Relaxed surfaces of Mn3Ir (P63/mmc)

Miller indices refer to the conventional cell with roughly a = 5.5 Å, c = 4.3 Å. A slab's termination, or an adsorbate's site, needn't be the most stable one. Unless it was free, the lattice is the bulk crystal's, which may come from another functional.

A (0001) slab (4 Ir and 12 Mn atoms, net moment 15.8 μB), relaxed in RPBE with the first 8 atoms held:
16
Lattice="5.3574 0 0 2.5929 4.6882 0 0 0 20.895" pbc="T T F"
Mn 5.434 1.608 5.844
Mn 4.037 3.977 5.844
Ir 2.719 1.603 5.982
Mn 6.706 3.955 5.979
Mn 3.941 0.747 8.102
Mn 1.309 0.772 8.102
Mn 2.561 3.087 8.102
Ir 5.238 3.089 8.102
Ir 2.699 1.592 10.333
Mn 5.362 1.587 10.279
Mn 3.984 3.924 10.279
Mn 6.636 3.913 10.287
Mn 1.212 0.715 12.41
Ir 5.205 3.069 12.4
Mn 3.889 0.694 12.564
Mn 2.489 3.067 12.564

A (0001) slab with H added as an adsorbate (1 H, 12 Ir and 36 Mn atoms, net moment 46.7 μB), relaxed in RPBE with the first 24 atoms held:
49
Lattice="7.9504 4.6882 0 -0.1716 9.3763 0 0 0 20.895" pbc="T T F"
Mn 0.076 1.608 5.844
Mn 4.037 3.977 5.844
Mn 2.669 6.297 5.844
Mn 1.273 8.665 5.844
Mn 6.63 8.665 5.844
Mn 5.262 10.985 5.844
Ir 2.719 1.603 5.982
Mn 1.349 3.955 5.979
Mn 6.706 3.955 5.979
Ir -0.045 6.292 5.982
Ir 5.312 6.292 5.982
Mn 3.942 8.643 5.979
Mn 1.309 0.772 8.102
Mn 2.561 3.087 8.102
Ir 5.238 3.089 8.102
Mn 1.176 5.435 8.102
Mn 6.533 5.435 8.102
Mn 3.902 5.46 8.102
Ir 2.474 7.777 8.102
Mn 5.154 7.775 8.102
Ir 7.831 7.777 8.102
Mn 3.769 10.123 8.102
Mn 6.495 10.148 8.102
Mn 7.747 12.463 8.102
Mn 0.003 1.589 10.271
Ir 2.687 1.584 10.349
Mn 1.273 3.919 10.284
Mn 3.97 3.918 10.273
Mn 6.63 3.909 10.272
Ir -0.071 6.284 10.342
Mn 2.591 6.272 10.275
Ir 5.293 6.273 10.342
Mn 1.221 8.61 10.271
Mn 3.874 8.593 10.284
Mn 6.571 8.608 10.275
Mn 5.179 10.955 10.273
Mn 1.229 0.725 12.44
Ir 5.181 3.055 12.378
Mn 3.811 5.404 12.408
Ir 2.454 7.749 12.387
Ir 7.797 7.773 12.387
Mn 6.402 10.096 12.408
Mn 6.487 5.373 12.533
Mn 7.67 12.453 12.533
Mn 2.484 3.077 12.568
Mn 1.128 5.397 12.578
Mn 5.097 7.751 12.578
Mn 3.724 10.06 12.568
H 7.802 4.601 13.52

A (0001) slab with H added as an adsorbate (1 H, 12 Ir and 36 Mn atoms, net moment 47.1 μB), relaxed in RPBE with the first 24 atoms held:
49
Lattice="7.9504 4.6882 0 -0.1716 9.3763 0 0 0 20.895" pbc="T T F"
Mn 0.076 1.608 5.844
Mn 4.037 3.977 5.844
Mn 2.669 6.297 5.844
Mn 1.273 8.665 5.844
Mn 6.63 8.665 5.844
Mn 5.262 10.985 5.844
Ir 2.719 1.603 5.982
Mn 1.349 3.955 5.979
Mn 6.706 3.955 5.979
Ir -0.045 6.292 5.982
Ir 5.312 6.292 5.982
Mn 3.942 8.643 5.979
Mn 1.309 0.772 8.102
Mn 2.561 3.087 8.102
Ir 5.238 3.089 8.102
Mn 1.176 5.435 8.102
Mn 6.533 5.435 8.102
Mn 3.902 5.46 8.102
Ir 2.474 7.777 8.102
Mn 5.154 7.775 8.102
Ir 7.831 7.777 8.102
Mn 3.769 10.123 8.102
Mn 6.495 10.148 8.102
Mn 7.747 12.463 8.102
Mn 0.005 1.586 10.268
Ir 2.697 1.591 10.327
Mn 1.281 3.911 10.291
Mn 3.996 3.923 10.295
Mn 6.642 3.917 10.277
Ir -0.063 6.275 10.325
Mn 2.597 6.273 10.274
Ir 5.289 6.284 10.326
Mn 1.22 8.613 10.268
Mn 3.871 8.604 10.291
Mn 6.575 8.612 10.274
Mn 5.195 10.973 10.295
Mn 1.2 0.709 12.399
Mn 3.794 5.41 12.414
Ir 7.791 7.748 12.391
Ir 2.429 7.757 12.39
Mn 6.399 10.078 12.413
Ir 5.207 3.071 12.469
Mn 6.469 5.37 12.531
Mn 7.659 12.438 12.53
Mn 2.463 3.057 12.58
Mn 1.12 5.379 12.564
Mn 5.078 7.752 12.565
Mn 3.696 10.051 12.582
H 3.876 11.762 13.586

A (0001) slab with S added as an adsorbate (12 Ir, 36 Mn and 1 S atoms, net moment 46.7 μB), relaxed in RPBE with the first 24 atoms held:
49
Lattice="7.9504 4.6882 0 -0.1716 9.3763 0 0 0 20.895" pbc="T T F"
Mn 0.076 1.608 5.844
Mn 4.037 3.977 5.844
Mn 2.669 6.297 5.844
Mn 1.273 8.665 5.844
Mn 6.63 8.665 5.844
Mn 5.262 10.985 5.844
Ir 2.719 1.603 5.982
Mn 1.349 3.955 5.979
Mn 6.706 3.955 5.979
Ir -0.045 6.292 5.982
Ir 5.312 6.292 5.982
Mn 3.942 8.643 5.979
Mn 1.309 0.772 8.102
Mn 2.561 3.087 8.102
Ir 5.238 3.089 8.102
Mn 1.176 5.435 8.102
Mn 6.533 5.435 8.102
Mn 3.902 5.46 8.102
Ir 2.474 7.777 8.102
Mn 5.154 7.775 8.102
Ir 7.831 7.777 8.102
Mn 3.769 10.123 8.102
Mn 6.495 10.148 8.102
Mn 7.747 12.463 8.102
Mn 0.011 1.585 10.283
Ir 2.694 1.588 10.321
Mn 1.276 3.919 10.285
Mn 3.977 3.921 10.27
Mn 6.643 3.917 10.294
Ir -0.069 6.296 10.341
Mn 2.595 6.277 10.27
Ir 5.304 6.269 10.341
Mn 1.221 8.619 10.283
Mn 3.875 8.596 10.285
Mn 6.577 8.61 10.27
Mn 5.185 10.959 10.27
Ir 5.172 3.05 12.37
Mn 3.812 5.403 12.402
Ir 2.459 7.736 12.379
Ir 7.788 7.784 12.379
Mn 6.401 10.097 12.402
Mn 1.242 0.732 12.456
Mn 2.482 3.063 12.55
Mn 3.71 10.066 12.55
Mn 1.133 5.382 12.555
Mn 6.451 5.392 12.582
Mn 5.087 7.763 12.555
Mn 7.669 12.412 12.582
S 7.911 4.665 14.206

A (0001) slab with S added as an adsorbate (12 Ir, 36 Mn and 1 S atoms, net moment 44.9 μB), relaxed in RPBE with the first 24 atoms held:
49
Lattice="7.9504 4.6882 0 -0.1716 9.3763 0 0 0 20.895" pbc="T T F"
Mn 0.076 1.608 5.844
Mn 4.037 3.977 5.844
Mn 2.669 6.297 5.844
Mn 1.273 8.665 5.844
Mn 6.63 8.665 5.844
Mn 5.262 10.985 5.844
Ir 2.719 1.603 5.982
Mn 1.349 3.955 5.979
Mn 6.706 3.955 5.979
Ir -0.045 6.292 5.982
Ir 5.312 6.292 5.982
Mn 3.942 8.643 5.979
Mn 1.309 0.772 8.102
Mn 2.561 3.087 8.102
Ir 5.238 3.089 8.102
Mn 1.176 5.435 8.102
Mn 6.533 5.435 8.102
Mn 3.902 5.46 8.102
Ir 2.474 7.777 8.102
Mn 5.154 7.775 8.102
Ir 7.831 7.777 8.102
Mn 3.769 10.123 8.102
Mn 6.495 10.148 8.102
Mn 7.747 12.463 8.102
Mn 6.649 3.921 10.249
Mn 0.008 1.585 10.251
Mn 1.286 3.909 10.286
Mn 3.998 3.91 10.318
Ir -0.067 6.271 10.324
Mn 2.594 6.267 10.264
Ir 5.284 6.282 10.324
Mn 1.219 8.616 10.251
Mn 3.871 8.61 10.286
Mn 6.568 8.614 10.264
Mn 5.185 10.982 10.318
Ir 2.706 1.596 10.367
Mn 1.165 0.687 12.386
Mn 3.755 5.404 12.403
Ir 2.408 7.739 12.373
Ir 7.766 7.737 12.373
Mn 6.374 10.047 12.403
Ir 5.214 3.074 12.469
Mn 6.461 5.366 12.504
Mn 7.651 12.433 12.504
Mn 1.094 5.362 12.552
Mn 5.05 7.738 12.552
Mn 2.394 3.011 12.655
Mn 3.622 10.014 12.655
S 3.902 2.301 14.217

A (0001) slab with S added as an adsorbate (12 Ir, 36 Mn and 1 S atoms, net moment 46 μB), relaxed in RPBE with the first 24 atoms held:
49
Lattice="7.9504 4.6882 0 -0.1716 9.3763 0 0 0 20.895" pbc="T T F"
Mn 0.076 1.608 5.844
Mn 4.037 3.977 5.844
Mn 2.669 6.297 5.844
Mn 1.273 8.665 5.844
Mn 6.63 8.665 5.844
Mn 5.262 10.985 5.844
Ir 2.719 1.603 5.982
Mn 1.349 3.955 5.979
Mn 6.706 3.955 5.979
Ir -0.045 6.292 5.982
Ir 5.312 6.292 5.982
Mn 3.942 8.643 5.979
Mn 1.309 0.772 8.102
Mn 2.561 3.087 8.102
Ir 5.238 3.089 8.102
Mn 1.176 5.435 8.102
Mn 6.533 5.435 8.102
Mn 3.902 5.46 8.102
Ir 2.474 7.777 8.102
Mn 5.154 7.775 8.102
Ir 7.831 7.777 8.102
Mn 3.769 10.123 8.102
Mn 6.495 10.148 8.102
Mn 7.747 12.463 8.102
Mn 0.016 1.584 10.277
Ir 2.699 1.598 10.345
Mn 1.266 3.906 10.315
Mn 3.983 3.922 10.273
Mn 6.642 3.918 10.284
Ir -0.06 6.277 10.345
Mn 2.595 6.276 10.273
Ir 5.294 6.281 10.323
Mn 1.221 8.609 10.269
Mn 3.879 8.604 10.284
Mn 6.58 8.624 10.277
Mn 5.188 10.966 10.269
Mn 3.824 5.414 12.399
Ir 2.433 7.765 12.381
Mn 1.051 10.078 12.401
Mn 6.391 10.107 12.401
Ir 5.037 12.435 12.381
Ir 7.708 7.705 12.453
Mn 2.538 3.073 12.586
Mn 1.153 5.422 12.586
Mn 6.481 5.377 12.553
Mn 5.078 7.757 12.553
Mn 3.721 10.071 12.562
Mn 7.677 12.446 12.562
S 1.112 3.815 14.222

A (0001) slab (12 Ir and 36 Mn atoms, net moment 47.4 μB), relaxed in RPBE with the first 24 atoms held:
48
Lattice="7.9504 4.6882 0 -0.1716 9.3763 0 0 0 20.895" pbc="T T F"
Mn 0.076 1.608 5.844
Mn 4.037 3.977 5.844
Mn 2.669 6.297 5.844
Mn 1.273 8.665 5.844
Mn 6.63 8.665 5.844
Mn 5.262 10.985 5.844
Ir 2.719 1.603 5.982
Mn 1.349 3.955 5.979
Mn 6.706 3.955 5.979
Ir -0.045 6.292 5.982
Ir 5.312 6.292 5.982
Mn 3.942 8.643 5.979
Mn 1.309 0.772 8.102
Mn 2.561 3.087 8.102
Ir 5.238 3.089 8.102
Mn 1.176 5.435 8.102
Mn 6.533 5.435 8.102
Mn 3.902 5.46 8.102
Ir 2.474 7.777 8.102
Mn 5.154 7.775 8.102
Ir 7.831 7.777 8.102
Mn 3.769 10.123 8.102
Mn 6.495 10.148 8.102
Mn 7.747 12.463 8.102
Mn 0.004 1.588 10.277
Ir 2.698 1.591 10.33
Mn 1.279 3.913 10.287
Mn 3.985 3.923 10.278
Mn 6.637 3.914 10.285
Ir -0.066 6.279 10.33
Mn 2.597 6.278 10.278
Ir 5.291 6.279 10.33
Mn 1.22 8.611 10.277
Mn 3.871 8.602 10.287
Mn 6.579 8.61 10.278
Mn 5.19 10.965 10.278
Mn 1.215 0.716 12.407
Ir 5.204 3.069 12.4
Mn 3.803 5.403 12.406
Ir 2.44 7.758 12.402
Ir 7.798 7.757 12.402
Mn 6.397 10.09 12.406
Mn 2.49 3.066 12.561
Mn 1.124 5.382 12.561
Mn 6.48 5.383 12.562
Mn 5.082 7.755 12.561
Mn 3.716 10.071 12.561
Mn 7.675 12.441 12.562
